Relaxed point defects in Hg2CdTe3 (Cc)

Each is one defect in a periodic cell, named by the atoms that it adds and removes. Nearby atoms may have rearranged, and its site needn't be the most stable one. Unless it was free, the lattice is the bulk crystal's, which may come from another functional.

One Cd vacancy (Cd7Hg16Te24), relaxed in r2SCAN+rVV10:
47
Lattice="9.3134 -6.9181 7.5376 -2.6519 0 -15.0693 9.3134 6.9181 7.5376" pbc="T T T"
Cd 0.012 1.159 -11.413
Te 2.66 -3.436 -10.386
Te 2.68 1.119 -10.385
Hg 2.667 -3.456 -7.564
Hg 2.664 1.163 -7.563
Cd 6.64 -1.153 -7.541
Te 5.337 -3.476 -6.565
Te 5.333 1.165 -6.556
Te 1.361 -1.151 -6.532
Hg 9.302 3.397 -3.937
Hg 5.254 -3.281 -3.729
Hg 9.269 -1.164 -3.744
Hg 1.523 -1.143 -3.676
Cd 5.275 1.063 -3.713
Te 7.977 -3.494 -2.818
Te 11.975 -1.157 -2.825
Te 7.98 1.17 -2.797
Te 4.027 3.463 -2.78
Te 8.039 5.75 -2.82
Te 4.025 -1.131 -2.473
Cd 11.997 -1.158 0.007
Cd 8.006 5.768 0.016
Hg 7.935 -3.308 0.063
Hg 7.932 1.002 0.097
Te 6.321 -1.158 0.806
Te 14.667 -1.161 0.948
Te 2.83 0.906 0.863
Te 6.654 3.446 0.928
Te 10.627 -3.453 0.963
Te 10.634 1.146 0.956
Hg 6.708 -1.173 3.565
Hg 10.681 -3.513 3.821
Hg 14.68 -1.133 3.78
Cd 10.67 1.182 3.8
Hg 6.674 3.441 3.758
Te 9.312 -1.156 4.689
Te 13.338 1.185 4.729
Te 9.312 -5.793 4.767
Te 9.33 3.485 4.754
Hg 13.21 -3.554 7.641
Hg 13.238 1.27 7.596
Hg 9.481 3.427 7.633
Hg 9.485 -5.752 7.65
Te 12.146 3.723 8.378
Te 11.973 -1.133 8.477
Te 15.974 1.17 8.472
Cd 15.97 1.164 11.301

One interstitial Ag atom (AgCd8Hg16Te24), relaxed in r2SCAN+rVV10 with the lattice free:
49
Lattice="-9.2532 6.9797 -7.5396 15.917 -13.9715 -0.0612 9.256 -20.9482 7.5281" pbc="T T T"
Hg 2.711 -3.523 -7.546
Te -2.595 1.101 -6.6
Te -6.589 3.466 -6.599
Hg 9.198 -15.186 -3.868
Hg 9.201 -10.514 -3.844
Hg 5.319 -8.165 -3.828
Cd 1.324 -5.859 -3.794
Hg -2.651 -3.567 -3.759
Cd -2.656 1.142 -3.785
Te 11.928 -15.178 -2.867
Te 7.972 -12.853 -2.852
Te 4.058 -10.518 -2.846
Te 7.982 -8.169 -2.846
Te -0.022 -8.142 -2.809
Te 3.977 -5.894 -2.809
Te 0.026 -3.537 -2.836
Ag 10.549 -17.665 -1.833
Hg 7.92 -17.51 -0.06
Hg 15.893 -26.869 -0.045
Cd 15.896 -22.103 -0.045
Hg 11.893 -19.784 -0.035
Cd 3.977 -15.166 -0.002
Cd 11.895 -15.174 -0.01
Hg 7.961 -12.768 -0.013
Hg 3.956 -10.531 -0.022
Cd 7.951 -8.202 -0.023
Hg 3.972 -5.845 0.042
Hg -0.006 -3.537 -0.012
Te 14.649 -24.477 0.864
Te 10.628 -22.146 0.885
Te 14.576 -19.808 0.903
Te 6.668 -15.151 0.861
Te 14.576 -15.203 0.895
Te 2.662 -12.853 0.941
Te 10.633 -12.832 0.929
Te 2.661 -8.191 0.916
Te 6.624 -10.488 0.952
Te 10.597 -17.467 1.071
Hg 14.256 -24.479 3.639
Hg 6.615 -15.423 3.648
Cd 18.562 -26.821 3.698
Hg 10.557 -22.157 3.704
Cd 14.573 -19.833 3.72
Hg 10.581 -17.482 4.051
Te 21.273 -26.926 4.616
Te 17.125 -24.517 4.601
Te 21.141 -31.544 4.683
Te 13.224 -22.108 4.708
Te 9.249 -19.858 4.721

One interstitial F atom (Cd12FHg24Te36), relaxed in r2SCAN+rVV10 with the lattice free:
73
Lattice="-9.333 6.9161 -7.5234 0.0141 -13.8269 -0.0125 13.3312 -13.8132 30.0876" pbc="T T T"
Hg -6.767 -1.234 -3.862
Cd -6.611 -5.776 -3.782
Hg -6.701 3.469 -3.817
Te -4.092 -1.346 -2.97
Te -4.024 -10.338 -2.902
Te -3.978 -5.819 -2.776
F -2.709 0.988 -1.064
Cd -3.775 -0.825 -0.215
Hg -3.922 -10.524 -0.108
Hg -4.079 -5.712 0.089
Te -1.291 -10.417 0.921
Te -5.262 -8.124 0.907
Te -1.338 -5.825 0.915
Te -5.193 -3.271 0.865
Te -1.247 -1.263 0.993
Te -5.404 1.158 0.993
Hg -1.337 -10.398 3.728
Cd -1.286 -5.784 3.73
Hg -1.312 -1.202 3.805
Te 1.364 -14.983 4.719
Te -2.657 -12.711 4.674
Te 1.314 -10.438 4.71
Te -2.64 -8.079 4.683
Te 1.363 -5.792 4.678
Te -2.662 -3.51 4.694
Cd 1.407 -14.994 7.542
Hg -2.594 -12.666 7.495
Hg 1.484 -10.388 7.548
Cd -2.644 -8.088 7.495
Hg 1.3 -5.788 7.506
Hg -2.661 -3.477 7.511
Te 0.014 -8.115 8.443
Te 0.066 -12.677 8.45
Te 0.007 -3.46 8.454
Hg 4.03 -15.004 11.231
Hg 4.019 -10.365 11.177
Cd 0.028 -12.686 11.269
Hg 0.053 -8.053 11.26
Cd 3.982 -5.776 11.318
Hg 0.058 -3.496 11.273
Te 2.714 -12.678 12.158
Te 2.707 -17.291 12.263
Te 2.692 -8.091 12.262
Hg 2.745 -12.697 14.97
Hg 2.633 -17.396 15.094
Cd 2.67 -8.04 15.084
Te 5.355 -17.302 15.947
Te 1.381 -14.987 15.929
Te 1.389 -10.413 15.937
Te 5.376 -12.708 16.003
Te 5.367 -8.074 15.955
Te 1.383 -5.811 16.216
Hg 5.445 -17.28 18.763
Cd 5.364 -12.69 18.834
Hg 5.413 -8.091 18.773
Te 8.073 -21.924 19.739
Te 4.143 -19.6 19.689
Te 4.02 -15.011 19.7
Te 4.027 -10.376 19.724
Te 8.075 -17.287 19.755
Te 8.036 -12.693 19.77
Cd 3.993 -15.014 22.516
Cd 8.031 -21.89 22.567
Hg 8.027 -17.333 22.603
Hg 8.169 -12.712 22.607
Hg 4.042 -10.452 22.552
Te 6.668 -14.991 23.421
Te 6.668 -19.617 23.499
Te 6.716 -10.414 23.459
Hg 10.684 -21.883 26.265
Hg 10.705 -17.403 26.276
Cd 10.669 -12.757 26.746
Hg 13.277 -26.582 30.015

One interstitial B atom (BCd12Hg24Te36), relaxed in r2SCAN+rVV10 with the lattice free:
73
Lattice="9.1926 -6.9478 7.48 0.1293 13.9794 -0.0831 12.973 -14.0364 29.9628" pbc="T T T"
Hg 2.853 5.679 3.603
Hg 2.637 10.43 3.579
Cd 2.414 0.988 3.741
Te 5.191 -3.747 4.655
Te 4.747 0.12 5.096
Cd 5.478 5.749 7.229
Hg 5.202 -3.523 7.504
Hg 5.204 1.01 7.833
Te 4.099 8.03 8.237
Te 7.927 -3.362 8.318
Te 7.972 1.286 8.274
Te 4.056 3.524 8.308
Te 8.062 5.992 8.289
Te 3.861 -1.311 8.64
Hg 7.96 -3.369 11.14
Cd 8.026 1.171 11.11
Hg 7.734 5.785 11.116
Te 6.58 -5.712 12.049
Te 10.69 1.072 12.043
Te 6.571 3.425 12.034
Te 10.281 -8.267 12.141
Te 10.62 -3.483 12.122
Te 6.597 -1.09 12.095
Cd 10.489 -8.153 14.948
Hg 6.598 -5.727 14.86
Cd 6.599 -1.157 14.906
Hg 10.589 1.186 14.873
Hg 6.65 3.49 14.858
Hg 10.539 -3.454 14.972
Te 9.297 3.502 15.816
Te 9.239 -5.791 15.882
Te 9.245 -1.117 15.859
Cd 13.231 1.161 18.548
Hg 13.062 -3.49 18.626
Hg 9.219 3.441 18.642
Cd 9.138 -5.823 18.697
Hg 9.115 -1.098 18.683
Hg 13.011 -8.15 18.97
Te 11.839 -1.101 19.543
Te 11.754 -10.55 19.685
Te 11.761 -5.742 19.748
Cd 11.943 -0.962 22.338
Hg 11.835 -10.341 22.507
Hg 11.765 -5.643 22.617
Te 14.615 -1.041 23.18
Te 14.497 -5.754 23.305
Te 10.565 1.297 23.263
Te 14.497 -10.389 23.41
Te 10.423 -8.056 23.382
Te 10.659 -3.185 23.64
Hg 14.565 -0.893 25.98
Cd 14.25 -5.635 26.097
Hg 14.538 -10.259 26.26
Te 12.921 -3.167 26.782
Te 17.028 -15.099 27.12
Te 13.142 -12.62 27.111
Te 13.012 -8.016 27.054
Te 16.935 -5.731 27.051
Te 17.169 -10.416 27.24
Cd 16.94 -15.154 29.941
Hg 13.094 -12.754 29.938
Cd 13.039 -8.152 29.872
Hg 17.079 -5.736 29.882
Hg 17.132 -10.432 30.114
Te 15.64 -3.455 30.702
Te 15.73 -8.08 30.767
Te 15.756 -12.782 30.923
B 19.975 -10.055 33.417
Cd 19.855 -5.892 33.528
Hg 19.604 -15.614 33.603
Hg 19.016 -11.824 34.117
Te 18.688 -8.349 34.299
Hg 22.142 -10.389 37.16
